Relaxed surfaces of LaMo2Si2C (P4/mmm)

Miller indices refer to the conventional cell with roughly a = 4.2 Å, c = 5.5 Å. A slab's termination, or an adsorbate's site, needn't be the most stable one. Unless it was free, the lattice is the bulk crystal's, which may come from another functional.

A (001) slab (6 C, 6 La, 12 Mo and 12 Si atoms), relaxed in r2SCAN:
36
Lattice="4.2347 0 0 0 8.4694 0 0 0 32.0873" pbc="T T F"
La 0 0 8.074
Si 2.117 2.089 9.038
Si 2.117 6.38 9.038
C 0 4.235 10.537
Mo 2.117 4.235 10.494
C 0 0 10.614
Mo 2.117 0 10.641
Mo 0 2.16 10.555
Mo 0 6.309 10.555
Si 2.117 2.135 12.049
Si 2.117 6.334 12.049
La 0 0 13.306
La 0 4.235 13.292
Si 2.117 2.133 14.534
Si 2.117 6.336 14.534
C 0 0 16.033
Mo 2.117 0 16.036
Mo 0 2.117 16.044
Mo 0 6.352 16.044
C 0 4.235 16.055
Mo 2.117 4.235 16.051
Si 2.117 2.102 17.553
Si 2.117 6.368 17.553
La 0 0 18.796
La 0 4.235 18.782
Si 2.117 2.099 20.038
Si 2.117 6.37 20.038
Mo 2.117 4.235 21.447
C 0 0 21.55
Mo 0 2.075 21.532
C 0 4.235 21.473
Mo 0 6.395 21.532
Mo 2.117 0 21.593
Si 2.117 2.146 23.049
Si 2.117 6.324 23.049
La 0 4.235 24.013

A (001) slab (3 C, 3 La, 6 Mo and 6 Si atoms), relaxed in r2SCAN with the first 8 atoms held:
18
Lattice="4.2347 0 0 0 4.2347 0 0 0 30.8557" pbc="T T F"
Si 2.117 2.117 12.071
La 0 0 13.302
Si 2.117 2.117 14.534
C 0 0 16.044
Mo 2.117 0 16.044
Mo 0 2.117 16.044
Si 2.117 2.117 17.553
La 0 0 18.785
La 0 0 8.05
Si 2.117 2.117 9.003
C 0 0 10.563
Mo 2.117 0 10.589
Mo 0 2.117 10.589
Si 2.117 2.117 20.019
C 0 0 21.438
Mo 2.117 0 21.562
Mo 0 2.117 21.562
Si 2.117 2.117 22.837

A (113) slab (14 C, 14 La, 28 Mo and 28 Si atoms), relaxed in r2SCAN:
84
Lattice="5.9888 0 0 0 21.048 0 0 0 26.5594" pbc="T T F"
C 0 20.811 7.518
Si 0 18.983 7.984
Si 2.994 8.752 8.206
La 0 15.997 8.648
Mo 1.521 0.038 8.741
Mo 4.468 0.038 8.741
La 2.994 5.401 8.749
Mo 1.422 10.57 8.753
Mo 4.567 10.57 8.753
Si 2.994 2.115 9.114
Si 0 12.674 9.058
C 2.994 19.791 9.163
C 0 9.377 9.342
Si 0 5.977 9.591
Si 2.994 16.529 9.573
Mo 1.485 8.026 10.136
Mo 4.504 8.026 10.136
La 2.994 13.394 10.144
Mo 1.562 18.632 10.14
Mo 4.427 18.632 10.14
La 0 2.848 10.183
Si 2.994 10.204 10.602
Si 0 20.747 10.673
C 0 17.333 10.791
C 2.994 6.797 10.912
Si 2.994 3.458 11.224
Si 0 14.014 11.155
La 0 10.818 11.745
Mo 1.484 16.103 11.708
Mo 4.505 16.103 11.708
La 2.994 0.32 11.81
Mo 1.498 5.546 11.751
Mo 4.491 5.546 11.751
Si 0 7.633 12.213
Si 2.994 18.174 12.21
C 2.994 14.784 12.388
C 0 4.245 12.479
Si 0 0.933 12.823
Si 2.994 11.463 12.763
Mo 1.493 13.536 13.244
Mo 4.496 13.536 13.244
Mo 1.493 3 13.315
Mo 4.496 3 13.315
La 2.994 8.268 13.28
La 0 18.792 13.28
Si 0 15.603 13.737
Si 2.994 5.073 13.797
C 0 12.291 14.08
C 2.994 1.752 14.172
Si 0 8.904 14.347
Si 2.994 19.41 14.349
La 2.994 16.216 14.749
La 0 5.718 14.814
Mo 1.498 10.99 14.809
Mo 4.491 10.99 14.809
Mo 1.484 0.433 14.851
Mo 4.505 0.433 14.851
Si 2.994 13.078 15.336
Si 0 2.522 15.404
C 2.994 9.739 15.648
C 0 20.251 15.769
Si 0 16.837 15.887
Si 2.994 6.332 15.957
La 2.994 3.142 16.415
Mo 1.485 8.51 16.423
Mo 4.504 8.51 16.423
La 0 13.689 16.377
Mo 1.562 18.952 16.419
Mo 4.427 18.952 16.419
Si 2.994 0.007 16.986
Si 0 10.559 16.968
C 0 7.159 17.217
Si 2.994 14.421 17.446
C 2.994 17.793 17.396
Si 0 3.863 17.502
Mo 1.422 5.967 17.806
Mo 4.567 5.967 17.806
La 2.994 11.135 17.81
Mo 1.521 16.498 17.819
Mo 4.468 16.498 17.819
La 0 0.539 17.911
Si 2.994 7.784 18.353
Si 0 18.601 18.576
C 0 16.773 19.042

A (103) slab (14 C, 14 La, 28 Mo and 28 Si atoms), relaxed in r2SCAN:
84
Lattice="8.4694 0 0 0 13.8366 0 0 0 27.3853" pbc="T T F"
La 0 6.186 8.009
Mo 0 12.844 8.054
Si 2.106 8.531 8.228
Si 6.364 8.531 8.228
C 0 11.031 8.524
C 4.235 11.04 8.711
Mo 2.218 10.983 8.762
Mo 6.252 10.983 8.762
Si 2.034 13.572 9.182
Si 6.435 13.572 9.182
Mo 4.235 9.016 9.466
Mo 0 9.102 9.503
La 0 2.21 9.572
La 4.235 2.221 9.589
Si 2.098 4.587 9.713
Si 6.372 4.587 9.713
C 0 7.137 10.33
C 4.235 7.104 10.307
Mo 2.156 7.1 10.355
Mo 6.314 7.1 10.355
Si 2.109 9.684 10.868
Si 6.361 9.684 10.868
La 4.235 12.143 11.134
Mo 4.235 5.179 11.158
Mo 0 5.254 11.216
La 0 12.104 11.187
Si 2.126 0.716 11.459
Si 6.343 0.716 11.459
C 0 3.25 11.956
C 4.235 3.25 11.971
Mo 2.103 3.255 12.002
Mo 6.366 3.255 12.002
Si 2.119 5.798 12.561
Si 6.35 5.798 12.561
Mo 4.235 1.301 12.847
Mo 0 1.301 12.854
La 0 8.249 12.867
La 4.235 8.233 12.85
Si 2.124 10.654 13.168
Si 6.345 10.654 13.168
C 0 13.211 13.686
Mo 2.117 13.207 13.693
C 4.235 13.203 13.699
Mo 6.352 13.207 13.693
Si 2.111 1.923 14.218
Si 6.359 1.923 14.218
La 0 4.344 14.535
La 4.235 4.328 14.519
Mo 0 11.276 14.538
Mo 4.235 11.276 14.531
Si 2.116 6.779 14.824
Si 6.354 6.779 14.824
C 0 9.328 15.414
Mo 2.131 9.322 15.384
C 4.235 9.327 15.429
Mo 6.338 9.322 15.384
Si 2.108 11.861 15.926
Si 6.361 11.861 15.926
La 4.235 0.473 16.199
Mo 4.235 7.324 16.17
Mo 0 7.398 16.227
La 0 0.434 16.251
Si 2.126 2.893 16.518
Si 6.343 2.893 16.518
Mo 2.079 5.477 17.03
Mo 6.39 5.477 17.03
C 4.235 5.44 17.056
C 0 5.473 17.079
Si 2.137 7.99 17.673
Si 6.332 7.99 17.673
La 0 10.357 17.797
La 4.235 10.367 17.813
Mo 4.235 3.475 17.882
Mo 0 3.561 17.919
Si 2.2 12.842 18.203
Si 6.269 12.842 18.203
Mo 2.017 1.594 18.624
Mo 6.452 1.594 18.624
C 0 1.538 18.674
C 4.235 1.546 18.861
Si 2.129 4.046 19.157
Si 6.34 4.046 19.157
Mo 4.235 13.57 19.331
La 4.235 6.391 19.376
